Relaxed structures from a DFT study of a recoiling Si atom in SiGe (F-43m); bonded to 4 Ge, 144-atom cell at 0 K, 3° from pointing at a bonded neighbour, on a line that passes 0.1 Å from the Ge atom 2.4 Å ahead

They can include metastable forms, forms that only their symmetry keeps from distorting, and reference structures, such as a clean host or a free molecule. Many lattices were held, and may come from another functional. Learned potentials proposed many of the starting structures, and made any amorphous part.

A supercell after a recoil (72 Ge and 72 Si atoms), relaxed in r2SCAN:
144
Lattice="11.1062 -8.3296 -8.3296 11.1062 -8.3296 8.3296 -11.1062 -8.3296 8.3296" pbc="T T T"
Ge 9.691 -9.615 -6.978
Si 11.075 -11 -5.575
Si 8.346 -8.27 -5.512
Ge 15.396 -12.466 -4.14
Ge 9.663 -12.444 -4.12
Ge 12.554 -12.441 -4.117
Ge 6.959 -9.671 -4.135
Ge 12.551 -9.583 -4.122
Si 5.587 -13.842 -2.752
Si 11.074 -13.901 -2.677
Si 16.723 -13.876 -2.715
Si 8.334 -11.034 -2.71
Si 14.028 -10.982 -2.658
Si 5.57 -8.288 -2.74
Ge 4.191 -15.212 -1.358
Ge 15.297 -15.246 -1.361
Ge 4.178 -9.687 -1.36
Ge 6.98 -6.915 -1.359
Ge 4.178 -4.144 -1.367
Ge 9.691 -15.302 -1.29
Ge 6.959 -12.457 -1.347
Ge 12.55 -12.447 -1.26
Ge 9.753 -9.669 -1.344
Si 0.061 -16.601 0.012
Si 5.578 -16.612 0.027
Si 16.684 -16.628 0.044
Si 2.786 -13.814 0.02
Si 5.571 -11.064 0.038
Si 2.757 -8.314 0.012
Si 8.364 -8.286 0.041
Si 5.595 -5.512 0.012
Si 2.8 -2.739 0.012
Si 11.165 -16.642 0.055
Si 8.345 -13.837 0.053
Si 13.977 -13.845 0.071
Si 11.128 -11.041 0.068
Si -1.656 -7.021 1.299
Ge 1.355 -4.171 1.32
Ge 4.192 -18.015 1.41
Ge 9.752 -18.014 1.435
Ge 15.292 -18.013 1.44
Ge 1.441 -15.221 1.427
Ge 6.961 -15.234 1.435
Ge 12.544 -15.228 1.434
Ge 18.069 -15.219 1.421
Ge 9.754 -12.465 1.435
Ge -1.355 -12.449 1.44
Ge 4.172 -12.445 1.424
Ge 15.373 -12.404 1.422
Ge 1.34 -9.669 1.405
Ge 6.981 -9.686 1.413
Ge 12.555 -9.666 1.433
Ge 4.242 -6.976 1.35
Si -0.142 -8.252 2.685
Si 2.845 -5.593 2.736
Si 5.617 -19.371 2.779
Si 11.145 -19.405 2.815
Si 16.691 -19.405 2.81
Si 2.872 -16.584 2.809
Si 8.367 -16.614 2.817
Si 13.89 -16.636 2.84
Si 0.044 -13.84 2.807
Si 5.578 -13.826 2.811
Si 11.15 -13.848 2.817
Si 16.686 -13.842 2.829
Si -2.768 -11.079 2.822
Si 8.367 -11.061 2.806
Si 13.945 -11.06 2.813
Si 2.764 -11.05 2.793
Si 5.594 -8.315 2.815
Si -2.721 -5.555 2.771
Ge 9.753 -20.796 4.186
Ge 15.293 -20.778 4.205
Ge 6.984 -18.011 4.209
Ge 12.465 -17.995 4.244
Ge -1.352 -15.22 4.195
Ge 9.75 -15.217 4.208
Ge 15.28 -15.233 4.206
Ge -4.131 -12.472 4.22
Ge 1.43 -12.461 4.206
Ge 6.977 -12.438 4.183
Ge 12.538 -12.447 4.194
Ge -1.358 -9.696 4.19
Ge 4.179 -9.692 4.187
Ge 9.758 -9.682 4.199
Ge 1.353 -7.006 4.155
Ge -4.132 -6.898 4.186
Ge 6.984 -6.915 4.188
Ge 4.267 -15.233 4.25
Si 11.145 -22.168 5.579
Si 8.384 -19.405 5.579
Si 13.882 -19.397 5.589
Si 0.022 -16.587 5.617
Si 13.87 -13.866 5.603
Si -2.741 -13.849 5.598
Si 2.837 -13.843 5.593
Si 8.339 -13.832 5.576
Si -5.528 -11.079 5.584
Si 0.039 -11.067 5.582
Si 5.579 -11.073 5.578
Si 11.147 -11.069 5.588
Si -2.764 -8.314 5.572
Si 2.799 -8.316 5.589
Si 8.368 -8.297 5.59
Si 11.004 -16.666 5.665
Si 5.743 -16.55 5.663
Ge 12.545 -9.669 6.943
Ge 9.752 -23.55 6.97
Ge 6.985 -20.775 6.974
Ge 12.465 -20.74 6.989
Ge 12.447 -15.254 6.983
Ge 1.448 -15.223 6.991
Ge -1.348 -12.455 6.973
Ge 4.256 -12.498 6.992
Ge 9.75 -12.462 6.958
Ge -4.147 -9.689 6.979
Ge 1.432 -9.712 6.987
Ge 6.961 -9.679 6.968
Ge 4.351 -17.925 7.058
Ge 9.421 -17.879 7.112
Ge 7.328 -15.358 7.126
Si 11.006 -19.321 8.323
Si 5.709 -13.93 8.318
Si 8.343 -11.086 8.343
Si 8.368 -22.166 8.37
Si 5.743 -19.321 8.435
Si 2.845 -16.602 8.384
Si 10.969 -13.967 8.401
Si 0.042 -13.838 8.368
Si -2.737 -11.064 8.359
Si 2.844 -11.096 8.365
Ge 7.33 -17.858 9.623
Ge -4.12 -12.468 9.74
Ge -1.346 -15.235 9.75
Ge 4.273 -15.235 9.752
Ge 1.44 -12.461 9.758
Ge 6.972 -12.472 9.757
Si 5.713 -16.666 11.054
Si 0.043 -16.615 11.146
Si -2.736 -13.852 11.134
Si 2.842 -13.856 11.129
Ge 4.262 -17.991 12.487
Ge 1.44 -15.227 12.525
Si 2.849 -16.615 13.888

A supercell after a recoil (72 Ge and 72 Si atoms), relaxed in r2SCAN:
144
Lattice="11.1062 -8.3296 -8.3296 11.1062 -8.3296 8.3296 -11.1062 -8.3296 8.3296" pbc="T T T"
Ge 9.679 -9.614 -6.977
Si 11.054 -11.037 -5.605
Si 8.341 -8.264 -5.514
Ge 12.517 -12.459 -4.14
Ge 15.391 -12.462 -4.136
Ge 6.97 -9.669 -4.128
Ge 12.535 -9.599 -4.132
Si 8.349 -11.099 -2.773
Si 11.055 -13.929 -2.717
Si 5.602 -13.84 -2.742
Si 16.747 -13.824 -2.695
Si 14.013 -10.99 -2.669
Si 5.594 -8.278 -2.731
Ge 15.295 -15.22 -1.381
Ge 4.204 -9.681 -1.359
Ge 9.745 -9.7 -1.373
Ge 4.205 -4.13 -1.353
Ge 9.681 -15.299 -1.294
Ge 4.216 -15.229 -1.349
Ge 6.969 -12.453 -1.344
Ge 12.534 -12.458 -1.278
Ge 6.997 -6.896 -1.35
Si 0.06 -16.594 0.039
Si 5.585 -16.635 0.037
Si 16.69 -16.618 0.018
Si 2.83 -13.838 0.031
Si 0.044 -11.052 -0.005
Si 5.592 -11.055 0.046
Si 2.788 -8.311 0.013
Si 8.375 -8.287 0.036
Si 5.618 -5.494 0.035
Si 2.78 -2.776 0.033
Si 11.164 -16.616 0.059
Si 8.342 -13.839 0.059
Si 13.983 -13.823 0.067
Si 11.122 -11.049 0.06
Ge 1.292 -4.255 1.295
Ge 4.191 -18.035 1.434
Ge 9.766 -18.002 1.446
Ge 15.321 -18.005 1.422
Ge 1.454 -15.213 1.446
Ge 6.967 -15.248 1.445
Ge 12.556 -15.212 1.441
Ge 18.07 -15.208 1.408
Ge 4.204 -12.45 1.43
Ge 9.755 -12.467 1.443
Ge -1.338 -12.42 1.428
Ge 15.381 -12.373 1.43
Ge 1.412 -9.696 1.421
Ge 6.995 -9.673 1.427
Ge 12.542 -9.668 1.431
Ge 4.263 -6.97 1.355
Si -0.223 -8.325 2.548
Si -2.755 -5.756 2.565
Si 2.839 -5.6 2.727
Si 5.642 -19.351 2.83
Si 11.156 -19.398 2.824
Si 16.706 -19.393 2.815
Si 2.882 -16.587 2.834
Si 8.383 -16.606 2.837
Si 13.937 -16.624 2.814
Si 0.044 -13.821 2.809
Si 5.592 -13.836 2.821
Si 11.15 -13.846 2.834
Si 16.696 -13.831 2.82
Si -2.763 -11.057 2.822
Si 2.814 -11.057 2.813
Si 8.374 -11.06 2.82
Si 13.928 -11.059 2.82
Si 5.618 -8.291 2.832
Ge 1.288 -7.03 4.065
Ge -1.482 -4.244 4.078
Ge 15.317 -20.78 4.203
Ge 12.542 -18.005 4.195
Ge -1.352 -15.211 4.19
Ge 9.768 -15.228 4.236
Ge 15.31 -15.226 4.202
Ge -4.126 -12.458 4.207
Ge 1.438 -12.451 4.206
Ge 6.981 -12.447 4.195
Ge 12.543 -12.449 4.206
Ge -1.342 -9.699 4.187
Ge 4.206 -9.677 4.197
Ge 9.767 -9.673 4.206
Ge -4.14 -6.891 4.185
Ge 7.003 -6.88 4.212
Ge 9.757 -20.721 4.264
Ge 7.023 -17.975 4.276
Ge 4.287 -15.227 4.286
Si 2.777 -8.293 5.547
Si 11.157 -22.159 5.587
Si 13.925 -19.4 5.583
Si 11.149 -16.662 5.604
Si 0.014 -16.595 5.608
Si -2.734 -13.833 5.594
Si 2.823 -13.838 5.594
Si 8.352 -13.824 5.597
Si 13.92 -13.844 5.598
Si -5.518 -11.068 5.591
Si 0.053 -11.056 5.589
Si 5.588 -11.064 5.587
Si 11.161 -11.058 5.596
Si -2.76 -8.313 5.559
Si 8.385 -8.283 5.599
Si 8.451 -19.269 5.719
Si 5.766 -16.531 5.734
Ge 9.767 -23.537 6.982
Ge 12.544 -20.787 6.978
Ge 7.021 -20.711 7.012
Ge 1.435 -15.225 6.987
Ge 12.517 -15.233 6.958
Ge 9.769 -12.456 6.955
Ge -1.339 -12.444 6.976
Ge 4.198 -12.447 6.982
Ge -4.129 -9.687 6.98
Ge 1.428 -9.673 6.984
Ge 6.978 -9.672 6.965
Ge 12.537 -9.669 6.982
Ge 4.328 -17.919 7.069
Ge 9.744 -17.769 7.215
Ge 7.248 -15.194 7.237
Si 10.889 -14.096 8.332
Si 5.604 -13.829 8.344
Si 8.345 -11.092 8.34
Si 8.384 -22.149 8.379
Si 2.827 -16.592 8.393
Si 0.043 -13.834 8.369
Si -2.721 -11.054 8.368
Si 2.819 -11.059 8.37
Si 5.757 -19.261 8.459
Si 9.184 -15.78 9.188
Ge 7.241 -17.753 9.77
Ge -1.343 -15.218 9.766
Ge 4.24 -15.217 9.771
Ge 1.433 -12.452 9.76
Ge 6.966 -12.465 9.763
Ge -4.101 -12.441 9.771
Si 0.044 -16.61 11.148
Si 2.829 -13.841 11.143
Si 5.608 -16.647 11.152
Si -2.712 -13.807 11.176
Ge 4.199 -18 12.54
Ge 1.433 -15.223 12.533
Si 2.822 -16.611 13.928
